Relaxed structures: P63/mmc Pt2Si3(10-10) on P-6m2 WC(10-10)

1 cell of Pt2Si3(10-10) on 6 of WC(10-10), with [1-210] along [1-213]; the film is strained by +4.5% and +0.9% in the plane and −2.9% along its normal. The learned potential PET-MAD placed the film on the substrate, for up to three pairs of terminations. DFT then relaxed up to 6 Å on each side of the interface, with the rest of the substrate held and the rest of the film rigid, and the same atoms of each slab alone.

The interface (30 C, 16 Pt, 24 Si and 30 W atoms), relaxed in r2SCAN+rVV10:
100
Lattice="2.8329 2.9049 0 -8.4986 8.7147 0 0 0 38.4" pbc="T T F"
W -0.002 2.904 7.198
W 2.83 2.904 7.198
W -2.835 5.809 7.198
W -0.002 5.809 7.198
W -5.668 8.714 7.198
W -2.835 8.714 7.198
C 1.413 1.452 7.924
C -1.42 4.357 7.924
C 1.413 4.357 7.924
C -4.253 7.262 7.924
C -1.42 7.262 7.924
C -4.253 10.167 7.924
W -0.001 1.452 9.629
W -2.834 4.357 9.629
W -0.001 4.357 9.629
W -5.667 7.262 9.629
W -2.834 7.262 9.629
W -5.667 10.167 9.629
C -1.421 2.905 10.485
C 1.411 2.905 10.485
C -4.254 5.81 10.485
C -1.421 5.81 10.485
C -7.087 8.715 10.485
C -4.254 8.715 10.485
W 0 0 12.159
W -2.833 2.905 12.159
W 0 2.905 12.159
W -5.666 5.81 12.159
W -2.833 5.81 12.159
W -5.666 8.715 12.159
C -1.416 1.452 12.998
C 1.416 1.452 12.998
C -4.249 4.357 12.998
C -1.416 4.357 12.998
C -7.082 7.262 12.998
C -4.249 7.262 12.998
W -0.002 1.453 14.682
W -2.826 4.354 14.675
W 0.002 4.358 14.688
W -5.669 7.262 14.662
W -2.83 7.259 14.658
W -5.67 10.167 14.676
C -1.419 2.907 15.542
C 1.414 2.905 15.522
C -4.246 5.809 15.47
C -1.401 5.807 15.517
C -7.083 8.712 15.517
C -4.259 8.714 15.491
W -5.649 5.809 17.131
W -0.002 0.004 17.185
W -0.012 2.908 17.207
W -2.845 5.826 17.153
W -0.014 5.807 17.226
W -5.648 8.706 17.176
C 1.421 4.342 17.912
C -4.251 4.409 17.87
C -4.241 7.244 17.854
C -7.066 7.266 17.938
C -7.063 10.147 17.88
C -1.456 4.342 17.998
Pt -4.243 5.8 19.602
Si 1.218 1.651 19.671
Si -6.567 6.804 19.666
Si -2.065 4.483 19.764
Pt 1.744 3.96 19.971
Si -2.239 6.88 20.817
Pt -5.752 8.876 20.844
Pt -0.215 5.525 21.029
Si -8.096 8.31 21.135
Si -4.61 6.991 21.794
Si -0.858 3.313 21.897
Si 2.243 3.207 23.134
Pt -2.66 7.946 23.07
Si -0.869 6.335 23.155
Pt -4.443 10.206 23.254
Pt 0.209 2.343 24.041
Pt -1.683 4.317 24.217
Si -3.511 5.952 24.176
Si -6.499 9.371 24.174
Si 0.674 4.8 25.2
Si -3.576 9.161 25.344
Si 0.805 1.687 26.392
Si -2.288 5.007 26.393
Pt -4.112 6.636 26.41
Pt -5.868 8.777 26.41
Pt 1.564 3.743 27.384
Pt -0.214 5.858 27.384
Si -2.051 7.497 27.42
Si -5.099 10.818 27.418
Si -0.741 3.349 28.397
Si -4.998 7.699 28.729
Si 2.209 3.107 29.639
Si -0.877 6.474 29.639
Pt -4.545 10.145 29.646
Pt -2.617 8.155 29.653
Pt 0.139 2.278 30.586
Pt -1.636 4.392 30.582
Si -3.386 6.079 30.626
Si -6.606 9.312 30.622
Si 0.665 4.793 31.287

The strained slab of P63/mmc Pt2Si3(10-10) alone (16 Pt and 24 Si atoms), relaxed in r2SCAN+rVV10:
40
Lattice="2.8329 2.9049 0 -8.4986 8.7147 0 0 0 25.6" pbc="T T F"
Si -3.646 9.436 6.68
Si 0.97 1.625 7.455
Si -2.401 4.776 7.495
Pt -5.748 8.709 7.532
Pt -4.239 6.345 7.58
Pt 1.714 3.724 8.483
Pt -0.304 5.589 8.538
Si -2.129 7.206 8.455
Si -5.004 10.795 8.528
Si -0.744 3.222 9.378
Si -4.964 7.478 9.638
Si 2.298 3.116 10.703
Si -0.906 6.355 10.7
Pt -2.78 7.951 10.703
Pt -7.15 7.373 10.804
Pt 0.195 2.278 11.702
Pt -1.661 4.29 11.701
Si -3.514 5.894 11.72
Si -6.42 9.424 11.744
Si 0.69 4.715 12.772
Si -3.56 9.075 12.915
Si 0.821 1.602 13.964
Si -2.272 4.922 13.965
Pt -4.096 6.55 13.982
Pt -5.852 8.691 13.981
Pt 1.58 3.657 14.955
Pt -0.198 5.772 14.955
Si -2.035 7.412 14.991
Si -5.083 10.733 14.989
Si -0.725 3.263 15.969
Si -4.982 7.613 16.3
Si 2.225 3.021 17.21
Si -0.861 6.388 17.211
Pt -2.601 8.07 17.224
Pt -4.529 10.059 17.218
Pt 0.155 2.193 18.158
Pt -1.62 4.306 18.154
Si -3.37 5.994 18.197
Si -6.59 9.227 18.193
Si 0.681 4.707 18.858
